Relaxed surfaces of InGaO3 (P63/mmc)

Miller indices refer to the conventional cell with roughly a = 3.3 Å, c = 12.0 Å. A slab's termination, or an adsorbate's site, needn't be the most stable one. Unless it was free, the lattice is the bulk crystal's, which may come from another functional.

A (10-10) slab (6 Ga, 6 In and 18 O atoms), relaxed in r2SCAN with the first 10 atoms held:
30
Lattice="3.3209 0 0 0 12.0449 0 0 0 22.0093" pbc="T T F"
O 1.66 7.076 10.046
Ga 1.66 9.034 10.046
O 1.66 10.991 10.046
In 0 0 11.005
O 0 3.011 11.005
In 0 6.022 11.005
O 0 9.034 11.005
O 1.66 1.053 11.963
Ga 1.66 3.011 11.963
O 1.66 4.969 11.963
O 0 7.19 7.046
O 0 10.877 7.046
Ga 0 9.034 7.318
In 1.66 6.17 8.087
In 1.66 11.898 8.087
O 1.66 3.011 8.244
O 1.66 9.034 8.187
O 0 0.915 8.954
Ga 0 3.011 9.003
O 0 5.107 8.954
Ga 0 9.034 13.006
O 0 6.938 13.056
O 0 11.129 13.056
O 1.66 3.011 13.822
O 1.66 9.034 13.765
In 1.66 0.147 13.922
In 1.66 5.875 13.922
Ga 0 3.011 14.691
O 0 1.168 14.963
O 0 4.855 14.963

A (10-10) slab (6 Ga, 6 In and 18 O atoms), relaxed in r2SCAN with the first 17 atoms held:
30
Lattice="3.3209 0 0 0 12.0449 0 0 0 22.0093" pbc="T T F"
O 0 7.19 5.796
O 0 10.877 5.796
Ga 0 9.034 6.068
In 1.66 6.17 6.837
In 1.66 11.898 6.837
O 1.66 9.034 6.937
O 1.66 3.011 6.994
O 0 0.915 7.704
O 0 5.107 7.704
Ga 0 3.011 7.753
O 1.66 7.076 8.796
Ga 1.66 9.034 8.796
O 1.66 10.991 8.796
In 0 0 9.755
O 0 3.011 9.755
In 0 6.022 9.755
O 0 9.034 9.755
O 1.66 1.065 10.636
Ga 1.66 3.011 10.56
O 1.66 4.957 10.636
Ga 0 9.034 11.743
O 0 6.923 11.789
O 0 11.145 11.789
O 1.66 3.011 12.453
O 1.66 9.034 12.493
In 1.66 0.181 12.63
In 1.66 5.841 12.63
Ga 0 3.011 13.331
O 0 1.185 13.662
O 0 4.837 13.662

A (10-10) slab with OH added as an adsorbate (12 Ga, 1 H, 12 In and 37 O atoms, net moment 1 μB), relaxed in r2SCAN with the first 34 atoms held:
62
Lattice="6.6418 0 0 0 12.0449 0 0 0 22.0093" pbc="T T F"
O 0 7.19 5.796
O 3.321 7.19 5.796
O 0 10.877 5.796
O 3.321 10.877 5.796
Ga 0 9.034 6.068
Ga 3.321 9.034 6.068
In 1.66 6.17 6.837
In 4.981 6.17 6.837
In 1.66 11.898 6.837
In 4.981 11.898 6.837
O 1.66 9.034 6.937
O 4.981 9.034 6.937
O 1.66 3.011 6.994
O 4.981 3.011 6.994
O 0 0.915 7.704
O 3.321 0.915 7.704
O 0 5.107 7.704
O 3.321 5.107 7.704
Ga 0 3.011 7.753
Ga 3.321 3.011 7.753
O 1.66 7.076 8.796
O 4.981 7.076 8.796
Ga 1.66 9.034 8.796
Ga 4.981 9.034 8.796
O 1.66 10.991 8.796
O 4.981 10.991 8.796
In 0 0 9.755
In 3.321 0 9.755
O 0 3.011 9.755
O 3.321 3.011 9.755
In 0 6.022 9.755
In 3.321 6.022 9.755
O 0 9.034 9.755
O 3.321 9.034 9.755
O 1.661 1.008 10.642
O 4.981 1.073 10.641
Ga 1.66 3.017 10.555
O 4.981 4.946 10.641
O 1.66 5.018 10.647
Ga 4.981 3.011 10.687
Ga 0.075 9.036 11.686
Ga 3.246 9.035 11.686
O 3.383 7.013 11.771
O 6.579 7.013 11.771
O 3.376 11.061 11.779
O 6.586 11.061 11.779
O 1.66 3 12.372
O 4.981 9.035 12.465
In 1.66 0.13 12.632
O 4.982 2.988 12.627
In 4.981 5.718 12.643
In 1.66 5.912 12.64
O 1.66 9.02 12.564
In 4.981 0.32 12.654
O 0.031 1.095 13.646
O 3.29 1.096 13.645
Ga 0.18 3.016 13.551
Ga 3.14 3.016 13.552
O 0.029 4.92 13.604
O 3.292 4.919 13.603
O 1.66 3.008 14.915
H 1.659 2.161 15.374

A (10-10) slab with OH added as an adsorbate (12 Ga, 1 H, 12 In and 37 O atoms, net moment 1 μB), relaxed in r2SCAN with the first 34 atoms held:
62
Lattice="6.6418 0 0 0 12.0449 0 0 0 22.0093" pbc="T T F"
O 0 7.19 5.796
O 3.321 7.19 5.796
O 0 10.877 5.796
O 3.321 10.877 5.796
Ga 0 9.034 6.068
Ga 3.321 9.034 6.068
In 1.66 6.17 6.837
In 4.981 6.17 6.837
In 1.66 11.898 6.837
In 4.981 11.898 6.837
O 1.66 9.034 6.937
O 4.981 9.034 6.937
O 1.66 3.011 6.994
O 4.981 3.011 6.994
O 0 0.915 7.704
O 3.321 0.915 7.704
O 0 5.107 7.704
O 3.321 5.107 7.704
Ga 0 3.011 7.753
Ga 3.321 3.011 7.753
O 1.66 7.076 8.796
O 4.981 7.076 8.796
Ga 1.66 9.034 8.796
Ga 4.981 9.034 8.796
O 1.66 10.991 8.796
O 4.981 10.991 8.796
In 0 0 9.755
In 3.321 0 9.755
O 0 3.011 9.755
O 3.321 3.011 9.755
In 0 6.022 9.755
In 3.321 6.022 9.755
O 0 9.034 9.755
O 3.321 9.034 9.755
Ga 1.66 3.009 10.547
O 1.66 1.039 10.605
O 1.66 4.985 10.613
O 4.981 1.046 10.678
Ga 4.981 3.008 10.7
O 4.981 4.976 10.664
Ga 3.406 9.031 11.688
Ga 6.556 9.031 11.688
O 0.026 7.002 11.777
O 3.295 7.003 11.777
O 0.042 11.057 11.77
O 3.279 11.057 11.77
O 1.66 3.008 12.379
O 1.66 9.023 12.444
In 1.66 0.252 12.621
O 4.981 3.056 12.618
In 1.66 5.785 12.619
O 4.981 9.057 12.577
In 4.981 0.164 12.656
In 4.981 5.794 12.663
Ga 0.147 3.009 13.549
Ga 3.174 3.009 13.549
O 3.334 1.107 13.602
O 6.628 1.107 13.602
O 0.007 4.928 13.65
O 3.313 4.928 13.65
O 1.66 3.004 14.897
H 1.66 3.828 15.396

A (10-10) slab (12 Ga, 12 In and 36 O atoms), relaxed in r2SCAN with the first 34 atoms held:
60
Lattice="6.6418 0 0 0 12.0449 0 0 0 22.0093" pbc="T T F"
O 0 7.19 5.796
O 3.321 7.19 5.796
O 0 10.877 5.796
O 3.321 10.877 5.796
Ga 0 9.034 6.068
Ga 3.321 9.034 6.068
In 1.66 6.17 6.837
In 4.981 6.17 6.837
In 1.66 11.898 6.837
In 4.981 11.898 6.837
O 1.66 9.034 6.937
O 4.981 9.034 6.937
O 1.66 3.011 6.994
O 4.981 3.011 6.994
O 0 0.915 7.704
O 3.321 0.915 7.704
O 0 5.107 7.704
O 3.321 5.107 7.704
Ga 0 3.011 7.753
Ga 3.321 3.011 7.753
O 1.66 7.076 8.796
O 4.981 7.076 8.796
Ga 1.66 9.034 8.796
Ga 4.981 9.034 8.796
O 1.66 10.991 8.796
O 4.981 10.991 8.796
In 0 0 9.755
In 3.321 0 9.755
O 0 3.011 9.755
O 3.321 3.011 9.755
In 0 6.022 9.755
In 3.321 6.022 9.755
O 0 9.034 9.755
O 3.321 9.034 9.755
O 4.981 1.071 10.616
Ga 1.66 3.005 10.56
Ga 4.981 3.018 10.559
O 1.661 4.951 10.617
O 1.66 1.06 10.652
O 4.981 4.963 10.653
Ga 0.001 9.034 11.742
Ga 3.321 9.034 11.742
O 0.029 6.923 11.789
O 3.293 6.923 11.789
O 3.349 11.146 11.79
O 6.614 11.146 11.79
O 4.982 2.969 12.452
O 1.661 3.051 12.453
O 4.982 8.963 12.489
O 1.661 9.104 12.492
In 1.661 0.133 12.634
In 4.982 0.231 12.625
In 1.661 5.793 12.625
In 4.982 5.893 12.633
Ga -0.001 3.011 13.33
Ga 3.322 3.012 13.329
O 0.018 1.186 13.662
O 3.304 1.186 13.661
O 3.34 4.837 13.659
O 6.624 4.837 13.66

A (10-10) slab (12 Ga, 12 In and 36 O atoms), relaxed in HSE06+D4 with the first 34 atoms held:
60
Lattice="6.6418 0 0 0 12.0449 0 0 0 22.0093" pbc="T T F"
O 0 7.19 5.796
O 3.321 7.19 5.796
O 0 10.877 5.796
O 3.321 10.877 5.796
Ga 0 9.034 6.068
Ga 3.321 9.034 6.068
In 1.66 6.17 6.837
In 4.981 6.17 6.837
In 1.66 11.898 6.837
In 4.981 11.898 6.837
O 1.66 9.034 6.937
O 4.981 9.034 6.937
O 1.66 3.011 6.994
O 4.981 3.011 6.994
O 0 0.915 7.704
O 3.321 0.915 7.704
O 0 5.107 7.704
O 3.321 5.107 7.704
Ga 0 3.011 7.753
Ga 3.321 3.011 7.753
O 1.66 7.076 8.796
O 4.981 7.076 8.796
Ga 1.66 9.034 8.796
Ga 4.981 9.034 8.796
O 1.66 10.991 8.796
O 4.981 10.991 8.796
In 0 0 9.755
In 3.321 0 9.755
O 0 3.011 9.755
O 3.321 3.011 9.755
In 0 6.022 9.755
In 3.321 6.022 9.755
O 0 9.034 9.755
O 3.321 9.034 9.755
Ga 1.66 3.011 10.537
Ga 4.981 3.011 10.537
O 1.66 1.064 10.612
O 4.981 1.064 10.612
O 1.66 4.958 10.612
O 4.981 4.958 10.612
Ga 0 9.034 11.719
Ga 3.321 9.034 11.719
O 0 6.908 11.773
O 3.321 6.908 11.773
O 0 11.159 11.773
O 3.321 11.159 11.773
O 1.66 3.011 12.419
O 4.981 3.011 12.419
O 1.66 9.034 12.448
O 4.981 9.034 12.448
In 1.66 0.19 12.593
In 4.981 0.19 12.593
In 1.66 5.832 12.593
In 4.981 5.832 12.593
Ga 0 3.011 13.284
Ga 3.321 3.011 13.284
O 0 1.191 13.614
O 3.321 1.191 13.614
O 0 4.832 13.614
O 3.321 4.832 13.614

A (10-10) slab with OH added as an adsorbate (12 Ga, 1 H, 12 In and 37 O atoms, net moment 1 μB), relaxed in HSE06+D4 with the first 34 atoms held:
62
Lattice="6.6418 0 0 0 12.0449 0 0 0 22.0093" pbc="T T F"
O 0 7.19 5.796
O 3.321 7.19 5.796
O 0 10.877 5.796
O 3.321 10.877 5.796
Ga 0 9.034 6.068
Ga 3.321 9.034 6.068
In 1.66 6.17 6.837
In 4.981 6.17 6.837
In 1.66 11.898 6.837
In 4.981 11.898 6.837
O 1.66 9.034 6.937
O 4.981 9.034 6.937
O 1.66 3.011 6.994
O 4.981 3.011 6.994
O 0 0.915 7.704
O 3.321 0.915 7.704
O 0 5.107 7.704
O 3.321 5.107 7.704
Ga 0 3.011 7.753
Ga 3.321 3.011 7.753
O 1.66 7.076 8.796
O 4.981 7.076 8.796
Ga 1.66 9.034 8.796
Ga 4.981 9.034 8.796
O 1.66 10.991 8.796
O 4.981 10.991 8.796
In 0 0 9.755
In 3.321 0 9.755
O 0 3.011 9.755
O 3.321 3.011 9.755
In 0 6.022 9.755
In 3.321 6.022 9.755
O 0 9.034 9.755
O 3.321 9.034 9.755
Ga 1.66 3.012 10.53
O 1.66 1.003 10.623
O 4.981 1.071 10.614
O 1.66 5.019 10.617
O 4.981 4.95 10.622
Ga 4.981 3.01 10.667
Ga 0.086 9.036 11.666
Ga 3.235 9.036 11.666
O 3.375 7.014 11.756
O 6.588 7.014 11.756
O 3.385 11.061 11.752
O 6.578 11.061 11.751
O 1.66 3.012 12.337
O 4.981 9.034 12.466
O 1.66 9.056 12.544
In 1.66 0.114 12.591
In 4.981 0.329 12.611
O 4.982 2.978 12.593
In 4.981 5.718 12.608
In 1.66 5.882 12.598
Ga 0.18 3.008 13.502
Ga 3.141 3.008 13.502
O 0.023 4.91 13.548
O 3.298 4.909 13.548
O 0.035 1.091 13.584
O 3.286 1.091 13.584
O 1.66 3.001 14.867
H 1.66 2.163 15.336
